Relaxed point defects in Hf3ZrN4 (P63/mmc)

Each is one defect in a periodic cell, named by the atoms that it adds and removes. Nearby atoms may have rearranged, and its site needn't be the most stable one. Unless it was free, the lattice is the bulk crystal's, which may come from another functional.

One interstitial S atom (Hf42N56SZr14), relaxed in r2SCAN with the lattice free:
113
Lattice="8.0381 -2.7837 0.001 1.6065 -8.3544 0.0007 -0.0021 0.0013 -21.3245" pbc="T T T"
Hf 9.608 -11.116 -21.306
Hf 4.796 -8.338 -21.302
Hf 8.007 -8.34 -21.304
Hf 3.182 -5.552 -21.301
Hf 6.395 -5.558 -21.31
Hf 1.586 -2.772 -21.308
Hf 4.793 -2.766 -21.305
N 6.398 -9.266 -19.981
N 1.577 -6.485 -19.979
N 4.793 -6.482 -19.981
N 8.007 -6.473 -19.982
N 3.185 -3.695 -19.981
N 6.407 -3.702 -19.982
N 1.572 -0.915 -19.983
Hf 8.005 -10.192 -18.698
Hf 3.187 -7.409 -18.699
Hf 6.399 -7.413 -18.696
Hf 1.577 -4.629 -18.7
Hf 4.79 -4.622 -18.702
Hf 8.007 -4.624 -18.689
Hf 3.188 -1.84 -18.696
N 9.614 -11.121 -17.457
N 4.791 -8.337 -17.455
N 8.008 -8.337 -17.454
N 3.186 -5.553 -17.458
N 6.399 -5.554 -17.459
N 1.577 -2.768 -17.457
N 4.793 -2.771 -17.456
Zr 6.398 -9.268 -16.021
Zr 1.578 -6.481 -16.021
Zr 4.792 -6.482 -16.02
Zr 8.007 -6.482 -16.02
Zr 3.184 -3.697 -16.022
Zr 6.401 -3.696 -16.019
Zr 1.577 -0.913 -16.021
N 4.791 -8.338 -14.587
N 8.007 -8.337 -14.577
N 3.183 -5.554 -14.591
N 6.402 -5.551 -14.588
N 1.575 -2.765 -14.583
N 4.792 -2.766 -14.582
N 8.006 -2.774 -14.588
Hf 8.012 -10.193 -13.358
Hf 3.175 -7.411 -13.353
Hf 6.394 -7.408 -13.359
Hf 1.584 -4.619 -13.35
Hf 4.788 -4.626 -13.364
Hf 3.188 -1.833 -13.352
Hf 8.005 -4.632 -13.343
N 6.402 -9.263 -12.05
N 1.562 -6.483 -12.058
N 4.802 -6.487 -12.071
N 8 -6.501 -12.07
N 3.185 -3.689 -12.066
N 6.39 -3.676 -12.071
N 1.587 -0.911 -12.077
Hf 3.185 -5.558 -10.756
Hf 9.629 -11.129 -10.734
Hf 4.786 -8.339 -10.703
Hf 8.003 -8.332 -10.709
Hf 6.413 -5.541 -10.747
Hf 1.565 -2.767 -10.742
Hf 4.776 -2.772 -10.709
N 7.999 -10.18 -9.375
N 6.419 -7.46 -9.388
N 3.172 -7.395 -9.435
N 7.941 -4.657 -9.448
N 1.586 -4.642 -9.417
N 4.783 -4.563 -9.445
N 3.24 -1.825 -9.389
Hf 4.815 -6.347 -8.27
Hf 1.475 -1.007 -8.269
Hf 1.635 -6.499 -8.077
Hf 8.007 -6.48 -8.104
Hf 3.154 -3.692 -8.106
Hf 6.416 -3.708 -8.09
Hf 6.515 -9.33 -7.897
N 8.219 -8.232 -6.93
N 4.792 -3.008 -6.92
S 4.6 -8.229 -6.813
N 6.409 -5.558 -6.829
N 3.185 -5.54 -6.833
N 1.58 -2.776 -6.828
N 8 -2.777 -6.822
N 6.424 -9.28 -5.732
Zr 8.085 -10.256 -5.328
Zr 6.487 -7.309 -5.313
Zr 4.79 -4.651 -5.345
Zr 1.586 -4.629 -5.337
Zr 8.025 -4.629 -5.344
Zr 3.148 -1.974 -5.317
Zr 3.083 -7.347 -5.198
N 4.765 -8.321 -3.773
N 8.043 -8.315 -3.805
N 3.184 -5.54 -3.844
N 6.403 -5.538 -3.83
N 1.571 -2.779 -3.826
N 4.799 -2.822 -3.818
N 8.013 -2.786 -3.81
Hf 6.397 -9.264 -2.607
Hf 1.577 -6.471 -2.59
Hf 4.79 -6.48 -2.603
Hf 8.018 -6.471 -2.608
Hf 3.188 -3.72 -2.611
Hf 6.407 -3.705 -2.616
Hf 1.581 -0.916 -2.602
N 8.003 -10.195 -1.32
N 3.194 -7.418 -1.307
N 6.401 -7.413 -1.32
N 1.57 -4.624 -1.309
N 4.797 -4.62 -1.311
N 8.012 -4.624 -1.297
N 3.19 -1.845 -1.319
